Relaxed point defects in GaZn2BrSe3 (P1)

Each is one defect in a periodic cell, named by the atoms that it adds and removes. Nearby atoms may have rearranged, and its site needn't be the most stable one. Unless it was free, the lattice is the bulk crystal's, which may come from another functional.

One Br vacancy (Br7Ga8Se24Zn16, charge +1), relaxed in r2SCAN+rVV10:
55
Lattice="5.5327 -3.859 7.8464 5.5386 3.8595 -7.8461 0.0469 11.845 7.8242" pbc="T T T"
Zn 5.645 8.045 -3.982
Ga 5.54 3.942 -3.924
Se 7.11 2.083 -3.746
Br 4.157 7.848 -1.977
Se 4.199 3.782 -1.938
Zn 5.684 12.036 -0.053
Br 1.468 2.051 0.015
Br 6.983 2.062 0.014
Zn 5.713 4.169 -0.004
Se 6.969 6.206 -0.049
Br 7.008 9.974 0.059
Se 4.354 0.089 1.844
Se 9.867 0.077 1.846
Se 4.395 7.958 1.829
Zn 2.936 2.059 1.95
Zn 8.464 2.059 1.944
Se 4.221 4.09 1.933
Se 9.755 4.086 1.929
Zn 2.782 6.12 1.994
Zn 8.328 6.126 1.988
Zn 2.897 9.791 2.028
Zn 8.44 9.835 2.024
Se 4.164 11.939 1.965
Zn 5.927 11.976 3.53
Ga 5.561 0.063 3.934
Se 1.461 2.069 3.943
Se 6.995 2.069 3.945
Zn 5.648 4.195 3.864
Ga 5.552 7.872 3.899
Se 1.457 9.905 3.995
Se 6.988 9.909 4.018
Se 7.096 -1.807 4.108
Se 1.551 6.064 4.095
Se 7.114 6.059 4.095
Se 4.186 -0.044 5.902
Br 4.159 4.006 5.871
Se 4.317 7.729 5.95
Se 9.745 7.806 5.924
Br 9.785 11.957 5.918
Ga 8.413 1.936 5.971
Ga 2.877 1.964 5.978
Zn 2.66 9.36 6.03
Zn 8.515 9.848 6.015
Zn 5.709 0.292 7.838
Se 6.97 2.327 7.793
Zn 5.79 8.151 7.828
Se 6.98 10.232 7.849
Br 7.044 6.057 7.895
Se 1.467 10.23 7.879
Se 4.381 4.114 9.68
Se 4.248 8.059 9.812
Ga 2.872 10.059 9.811
Ga 8.307 10.103 9.812
Ga 5.519 4.023 11.767
Zn 5.653 8.105 11.797
